Relaxed surfaces of Pt8Te (I4/mmm)

Miller indices refer to the conventional cell with roughly a = 8.6 Å, c = 4.0 Å. A slab's termination, or an adsorbate's site, needn't be the most stable one. Unless it was free, the lattice is the bulk crystal's, which may come from another functional.

A (112) slab (40 Pt and 5 Te atoms), relaxed in r2SCAN:
45
Lattice="6.3339 0 0 0 12.0277 0 0 0 24.3135" pbc="T T F"
Te 4.77 0 6.639
Te 4.622 6.014 7.928
Pt 4.323 2.02 8.167
Pt 4.323 10.008 8.167
Pt 0.096 0 8.583
Pt 6.169 4.042 8.679
Pt 6.169 7.986 8.679
Pt 1.767 2.11 9.11
Pt 1.585 6.014 9.068
Pt 1.767 9.918 9.11
Pt 3.571 4.179 9.575
Pt 3.571 7.848 9.575
Pt 3.647 0 9.786
Pt 5.718 2.042 10.446
Pt 5.718 9.985 10.446
Pt 1.274 0 10.974
Pt 1.212 4.18 10.982
Pt 1.212 7.848 10.982
Pt 3.139 2.17 11.496
Pt 3.318 6.014 11.524
Pt 3.139 9.858 11.496
Te 5.086 0 12.157
Pt 5.086 4.142 12.157
Pt 5.086 7.886 12.157
Pt 0.699 2.17 12.818
Pt 0.52 6.014 12.79
Pt 0.699 9.858 12.818
Pt 2.564 0 13.339
Pt 2.626 4.18 13.331
Pt 2.626 7.848 13.331
Pt 4.454 2.042 13.868
Pt 4.454 9.985 13.868
Pt 0.191 0 14.528
Pt 0.267 4.179 14.739
Pt 0.267 7.848 14.739
Pt 2.071 2.11 15.204
Pt 2.253 6.014 15.245
Pt 2.071 9.918 15.204
Pt 4.003 4.042 15.635
Pt 4.003 7.986 15.635
Pt 3.742 0 15.731
Pt 5.849 2.02 16.146
Pt 5.849 10.008 16.146
Te 5.55 6.014 16.386
Te 5.401 0 17.674

A (112) slab with H added as an adsorbate (1 H, 40 Pt and 5 Te atoms), relaxed in r2SCAN with the first 24 atoms held:
46
Lattice="6.3339 0 0 0 12.0277 0 0 0 24.3135" pbc="T T F"
Te 4.77 0 5.389
Te 4.622 6.014 6.678
Pt 4.323 2.02 6.917
Pt 4.323 10.008 6.917
Pt 0.096 0 7.333
Pt 6.169 4.042 7.429
Pt 6.169 7.986 7.429
Pt 1.585 6.014 7.818
Pt 1.767 2.11 7.86
Pt 1.767 9.918 7.86
Pt 3.571 4.179 8.325
Pt 3.571 7.848 8.325
Pt 3.647 0 8.536
Pt 5.718 2.042 9.196
Pt 5.718 9.985 9.196
Pt 1.274 0 9.724
Pt 1.212 4.18 9.732
Pt 1.212 7.848 9.732
Pt 3.139 2.17 10.246
Pt 3.139 9.858 10.246
Pt 3.318 6.014 10.274
Te 5.086 0 10.907
Pt 5.086 4.142 10.907
Pt 5.086 7.886 10.907
Pt 0.519 6.011 11.537
Pt 0.705 2.172 11.566
Pt 0.7 9.859 11.562
Pt 2.559 0.004 12.115
Pt 2.627 4.174 12.085
Pt 2.626 7.843 12.078
Pt 4.447 2.04 12.622
Pt 4.443 9.99 12.616
Pt 0.157 0.006 13.254
Pt 0.27 4.174 13.485
Pt 0.26 7.85 13.48
Pt 2.059 9.887 13.949
Pt 2.06 2.144 14.003
Pt 2.251 6.013 13.993
Pt 4.015 4.046 14.392
Pt 4.002 7.985 14.386
Pt 3.747 11.952 14.553
Pt 5.845 2.031 14.904
Pt 5.856 10.006 14.894
Te 5.556 6.019 15.137
H 2.599 1.02 15.208
Te 5.504 12.025 16.435

A (112) slab with H added as an adsorbate (1 H, 40 Pt and 5 Te atoms), relaxed in r2SCAN with the first 24 atoms held:
46
Lattice="6.3339 0 0 0 12.0277 0 0 0 24.3135" pbc="T T F"
Te 4.77 0 5.389
Te 4.622 6.014 6.678
Pt 4.323 2.02 6.917
Pt 4.323 10.008 6.917
Pt 0.096 0 7.333
Pt 6.169 4.042 7.429
Pt 6.169 7.986 7.429
Pt 1.585 6.014 7.818
Pt 1.767 2.11 7.86
Pt 1.767 9.918 7.86
Pt 3.571 4.179 8.325
Pt 3.571 7.848 8.325
Pt 3.647 0 8.536
Pt 5.718 2.042 9.196
Pt 5.718 9.985 9.196
Pt 1.274 0 9.724
Pt 1.212 4.18 9.732
Pt 1.212 7.848 9.732
Pt 3.139 2.17 10.246
Pt 3.139 9.858 10.246
Pt 3.318 6.014 10.274
Te 5.086 0 10.907
Pt 5.086 4.142 10.907
Pt 5.086 7.886 10.907
Pt 0.519 6.012 11.545
Pt 0.705 2.189 11.571
Pt 0.7 9.842 11.559
Pt 2.561 0.021 12.094
Pt 2.641 4.176 12.087
Pt 2.632 7.848 12.081
Pt 4.46 9.989 12.609
Pt 4.492 2.058 12.658
Pt 0.17 0.056 13.27
Pt 0.279 4.178 13.499
Pt 0.278 7.852 13.492
Pt 2.072 9.947 13.937
Pt 2.098 2.108 13.963
Pt 2.257 6.02 13.994
Pt 4.012 4.049 14.389
Pt 4.005 8.002 14.382
Pt 3.783 0 14.454
Pt 5.88 10.034 14.877
Pt 5.899 2.058 15.031
Te 5.552 6.035 15.135
H 0.115 2.807 16.281
Te 5.368 11.991 16.458

A (112) slab with O2H added as an adsorbate (1 H, 2 O, 40 Pt and 5 Te atoms), relaxed in r2SCAN with the first 24 atoms held:
48
Lattice="6.3339 0 0 0 12.0277 0 0 0 24.3135" pbc="T T F"
Te 4.77 0 5.389
Te 4.622 6.014 6.678
Pt 4.323 2.02 6.917
Pt 4.323 10.008 6.917
Pt 0.096 0 7.333
Pt 6.169 4.042 7.429
Pt 6.169 7.986 7.429
Pt 1.585 6.014 7.818
Pt 1.767 2.11 7.86
Pt 1.767 9.918 7.86
Pt 3.571 4.179 8.325
Pt 3.571 7.848 8.325
Pt 3.647 0 8.536
Pt 5.718 2.042 9.196
Pt 5.718 9.985 9.196
Pt 1.274 0 9.724
Pt 1.212 4.18 9.732
Pt 1.212 7.848 9.732
Pt 3.139 2.17 10.246
Pt 3.139 9.858 10.246
Pt 3.318 6.014 10.274
Te 5.086 0 10.907
Pt 5.086 4.142 10.907
Pt 5.086 7.886 10.907
Pt 0.533 6.007 11.524
Pt 0.706 2.163 11.554
Pt 0.707 9.92 11.553
Pt 2.578 0.019 12.105
Pt 2.653 4.181 12.129
Pt 2.616 7.857 12.071
Pt 4.45 9.998 12.617
Pt 4.466 2.055 12.652
Pt 0.229 0.067 13.356
Pt 0.162 4.119 13.433
Pt 0.214 7.931 13.39
Pt 2.051 2.096 13.975
Pt 2.119 6.053 14.002
Pt 2.058 9.921 13.958
Pt 3.965 7.962 14.375
Pt 3.827 4.101 14.453
Pt 3.706 12.009 14.519
Pt 5.835 10.017 14.888
Pt 5.845 1.94 15.008
Te 5.708 6.076 15.05
O 4.754 3.351 16.187
H 3.17 2.349 16.512
Te 5.322 11.904 16.502
O 3.812 2.78 17.113

A (112) slab with O2H added as an adsorbate (1 H, 2 O, 40 Pt and 5 Te atoms), relaxed in r2SCAN with the first 24 atoms held:
48
Lattice="6.3339 0 0 0 12.0277 0 0 0 24.3135" pbc="T T F"
Te 4.77 0 5.389
Te 4.622 6.014 6.678
Pt 4.323 2.02 6.917
Pt 4.323 10.008 6.917
Pt 0.096 0 7.333
Pt 6.169 4.042 7.429
Pt 6.169 7.986 7.429
Pt 1.585 6.014 7.818
Pt 1.767 2.11 7.86
Pt 1.767 9.918 7.86
Pt 3.571 4.179 8.325
Pt 3.571 7.848 8.325
Pt 3.647 0 8.536
Pt 5.718 2.042 9.196
Pt 5.718 9.985 9.196
Pt 1.274 0 9.724
Pt 1.212 4.18 9.732
Pt 1.212 7.848 9.732
Pt 3.139 2.17 10.246
Pt 3.139 9.858 10.246
Pt 3.318 6.014 10.274
Te 5.086 0 10.907
Pt 5.086 4.142 10.907
Pt 5.086 7.886 10.907
Pt 0.516 6.011 11.532
Pt 0.691 2.16 11.568
Pt 0.704 9.854 11.567
Pt 2.623 4.174 12.075
Pt 2.626 7.853 12.069
Pt 2.541 12.007 12.101
Pt 4.449 2.029 12.604
Pt 4.509 9.989 12.677
Pt 0.174 11.925 13.352
Pt 0.275 4.181 13.481
Pt 0.269 7.857 13.469
Pt 2.061 2.091 13.939
Pt 2.246 6.01 13.985
Pt 2.11 9.907 13.957
Pt 4.005 4.037 14.369
Pt 4.001 7.965 14.357
Pt 3.752 0.023 14.469
Pt 5.867 2.01 14.865
Te 5.561 6.006 15.129
Pt 5.921 9.957 15.064
Te 5.344 0.086 16.452
O 6.267 8.842 16.681
H 4.534 8.584 17.381
O 5.299 9.093 17.699
